Relaxed crystal structures

B6C (R-3m), relaxed in r2SCAN:
{"group": "R-3m", "cell": {"a": 5.541, "c": 12.218}, "sites": [["B", "18h", 0.1125, 0.8875, 0.3886], ["B", "18h", 0.1601, 0.8399, 0.1409], ["C", "6c", 0, 0, 0.1307]]}

Y2B4C (Pbam), relaxed in r2SCAN:
{"group": "Pbam", "cell": {"a": 13.322, "b": 6.266, "c": 3.844}, "sites": [["Y", "4h", 0.0779, 0.3047, 0.5], ["Y", "4h", 0.1747, 0.8195, 0.5], ["C", "4g", 0.0902, 0.0585, 0], ["B", "4g", 0.9701, 0.1535, 0], ["B", "4g", 0.2003, 0.156, 0], ["B", "4g", 0.3091, 0.9792, 0], ["B", "4g", 0.4405, 0.0848, 0]]}

CeTh2B6C3 (R-3m), relaxed in r2SCAN:
{"group": "R-3m", "cell": {"a": 6.688, "c": 11.491}, "sites": [["Ce", "3a", 0, 0, 0], ["Th", "6c", 0, 0, 0.3136], ["B", "18g", 0.2767, 0, 0.5], ["C", "9d", 0.5, 0, 0.5]]}

Ce2ThB6C3 (R-3m), relaxed in r2SCAN:
{"group": "R-3m", "cell": {"a": 6.637, "c": 11.309}, "sites": [["Ce", "6c", 0, 0, 0.3143], ["Th", "3a", 0, 0, 0], ["B", "18g", 0.2754, 0, 0.5], ["C", "9d", 0.5, 0, 0.5]]}

La3B6C2N (C2/m), relaxed in r2SCAN:
{"group": "C2/m", "cell": {"a": 11.602, "b": 6.634, "c": 5.546, "beta": 134.16}, "sites": [["La", "2a", 0, 0, 0], ["La", "4i", 0.3103, 0, 0.9331], ["B", "4h", 0, 0.218, 0.5], ["B", "8j", 0.6372, 0.1411, 0.4984], ["N", "2c", 0, 0, 0.5], ["C", "4f", 0.25, 0.25, 0.5]]}

La2ThB6C3 (R-3m), relaxed in r2SCAN:
{"group": "R-3m", "cell": {"a": 6.719, "c": 11.693}, "sites": [["Th", "3a", 0, 0, 0], ["La", "6c", 0, 0, 0.313], ["B", "18g", 0.2776, 0, 0.5], ["C", "9d", 0.5, 0, 0.5]]}
